Relaxed structures: ReGaSi

Superlattices of ReGaSi and ReAlSi were built with (100) interfaces. Each has n planes of Ga and then n of Al, and n was varied. Each stands free: its atoms and lattice relaxed, so the two kinds of layer share one in-plane lattice. The two pure crystals are given unstrained, in the same structure.

ReGaSi (P4/nmm), relaxed in r2SCAN (VASP):
{"group": "P4/nmm", "origin": 2, "cell": {"a": 3.191, "c": 8.028}, "sites": [["Ga", "2c", 0.25, 0.25, 0.4142], ["Re", "2c", 0.25, 0.25, 0.77], ["Si", "2c", 0.25, 0.25, 0.085]]}

ReGaSi (P4/nmm), relaxed in PBEsol (GPAW):
{"group": "P4/nmm", "origin": 2, "cell": {"a": 3.185, "c": 8.061}, "sites": [["Ga", "2c", 0.25, 0.25, 0.4138], ["Re", "2c", 0.25, 0.25, 0.7703], ["Si", "2c", 0.25, 0.25, 0.0843]]}

ReGaSi (P4/nmm), relaxed in BLYP (VASP):
{"group": "P4/nmm", "origin": 2, "cell": {"a": 3.273, "c": 8.252}, "sites": [["Ga", "2c", 0.25, 0.25, 0.4129], ["Re", "2c", 0.25, 0.25, 0.774], ["Si", "2c", 0.25, 0.25, 0.0856]]}

ReGaSi (P4/nmm), relaxed in r2SCAN-L (VASP):
{"group": "P4/nmm", "origin": 2, "cell": {"a": 3.2, "c": 8.041}, "sites": [["Ga", "2c", 0.25, 0.25, 0.4148], ["Re", "2c", 0.25, 0.25, 0.7702], ["Si", "2c", 0.25, 0.25, 0.0852]]}

ReGaSi (P4/nmm), relaxed in HSE06 (VASP):
{"group": "P4/nmm", "origin": 2, "cell": {"a": 3.177, "c": 8.032}, "sites": [["Ga", "2c", 0.25, 0.25, 0.4131], ["Re", "2c", 0.25, 0.25, 0.7711], ["Si", "2c", 0.25, 0.25, 0.0849]]}

Re2AlGaSi2 (P4mm), 1 + 1 superlattice, relaxed in PBEsol (GPAW):
{"group": "P4mm", "cell": {"a": 3.178, "c": 8.05}, "sites": [["Al", "1a", 0, 0, 0.5883], ["Ga", "1b", 0.5, 0.5, 0.4141], ["Re", "1a", 0, 0, 0.2301], ["Re", "1b", 0.5, 0.5, 0.7681], ["Si", "1a", 0, 0, 0.9152], ["Si", "1b", 0.5, 0.5, 0.0843]]}

Re2AlGaSi2 (P4mm), 1 + 1 superlattice, relaxed in BLYP (VASP):
{"group": "P4mm", "cell": {"a": 3.261, "c": 8.177}, "sites": [["Al", "1a", 0, 0, 0.588], ["Ga", "1b", 0.5, 0.5, 0.4158], ["Re", "1a", 0, 0, 0.2286], ["Re", "1b", 0.5, 0.5, 0.7682], ["Si", "1a", 0, 0, 0.9132], ["Si", "1b", 0.5, 0.5, 0.0862]]}

Re2AlGaSi2 (P4mm), 1 + 1 superlattice, relaxed in r2SCAN-L (VASP):
{"group": "P4mm", "cell": {"a": 3.189, "c": 8.025}, "sites": [["Al", "1a", 0, 0, 0.5873], ["Ga", "1b", 0.5, 0.5, 0.4156], ["Re", "1a", 0, 0, 0.2304], ["Re", "1b", 0.5, 0.5, 0.7673], ["Si", "1a", 0, 0, 0.9142], ["Si", "1b", 0.5, 0.5, 0.0852]]}

Re2AlGaSi2 (P21/m), 2 + 2 superlattice, relaxed in PBEsol (GPAW):
{"group": "P2_1/m", "cell": {"a": 6.356, "b": 3.178, "c": 8.055, "beta": 90.07}, "sites": [["Al", "2e", 0.3758, 0.25, 0.5896], ["Ga", "2e", 0.1271, 0.75, 0.4147], ["Re", "2e", 0.1251, 0.75, 0.7695], ["Re", "2e", 0.3758, 0.25, 0.2312], ["Si", "2e", 0.1256, 0.75, 0.0842], ["Si", "2e", 0.3754, 0.25, 0.9152]]}

Re2AlGaSi2 (P21/m), 2 + 2 superlattice, relaxed in BLYP (VASP):
{"group": "P2_1/m", "cell": {"a": 6.524, "b": 3.261, "c": 8.184, "beta": 90.09}, "sites": [["Al", "2e", 0.3767, 0.25, 0.5899], ["Ga", "2e", 0.1293, 0.75, 0.4165], ["Re", "2e", 0.126, 0.75, 0.771], ["Re", "2e", 0.3768, 0.25, 0.2308], ["Si", "2e", 0.1254, 0.75, 0.0865], ["Si", "2e", 0.3751, 0.25, 0.9137]]}

Re2AlGaSi2 (P21/m), 2 + 2 superlattice, relaxed in r2SCAN-L (VASP):
{"group": "P2_1/m", "cell": {"a": 6.383, "b": 3.19, "c": 8.032, "beta": 90.09}, "sites": [["Al", "2e", 0.376, 0.25, 0.5892], ["Ga", "2e", 0.1288, 0.75, 0.4163], ["Re", "2e", 0.1251, 0.75, 0.769], ["Re", "2e", 0.3761, 0.25, 0.2315], ["Si", "2e", 0.1254, 0.75, 0.0853], ["Si", "2e", 0.3751, 0.25, 0.9146]]}

Re2AlGaSi2 (P21/m), 2 + 2 superlattice, relaxed in HSE06 (VASP):
{"group": "P2_1/m", "cell": {"a": 6.338, "b": 3.168, "c": 8.021, "beta": 90.07}, "sites": [["Al", "2e", 0.376, 0.25, 0.5905], ["Ga", "2e", 0.1278, 0.75, 0.4143], ["Re", "2e", 0.1253, 0.75, 0.77], ["Re", "2e", 0.376, 0.25, 0.2305], ["Si", "2e", 0.1254, 0.75, 0.0851], ["Si", "2e", 0.3752, 0.25, 0.9149]]}

ReAlSi (P4/nmm), relaxed in r2SCAN (VASP):
{"group": "P4/nmm", "origin": 2, "cell": {"a": 3.175, "c": 8.042}, "sites": [["Al", "2c", 0.25, 0.25, 0.4106], ["Re", "2c", 0.25, 0.25, 0.7683], ["Si", "2c", 0.25, 0.25, 0.0849]]}

ReAlSi (P4/nmm), relaxed in BLYP (VASP):
{"group": "P4/nmm", "origin": 2, "cell": {"a": 3.251, "c": 8.143}, "sites": [["Al", "2c", 0.25, 0.25, 0.412], ["Re", "2c", 0.25, 0.25, 0.7671], ["Si", "2c", 0.25, 0.25, 0.0867]]}

ReAlSi (P4/nmm), relaxed in r2SCAN-L (VASP):
{"group": "P4/nmm", "origin": 2, "cell": {"a": 3.181, "c": 8.033}, "sites": [["Al", "2c", 0.25, 0.25, 0.4114], ["Re", "2c", 0.25, 0.25, 0.7676], ["Si", "2c", 0.25, 0.25, 0.0853]]}
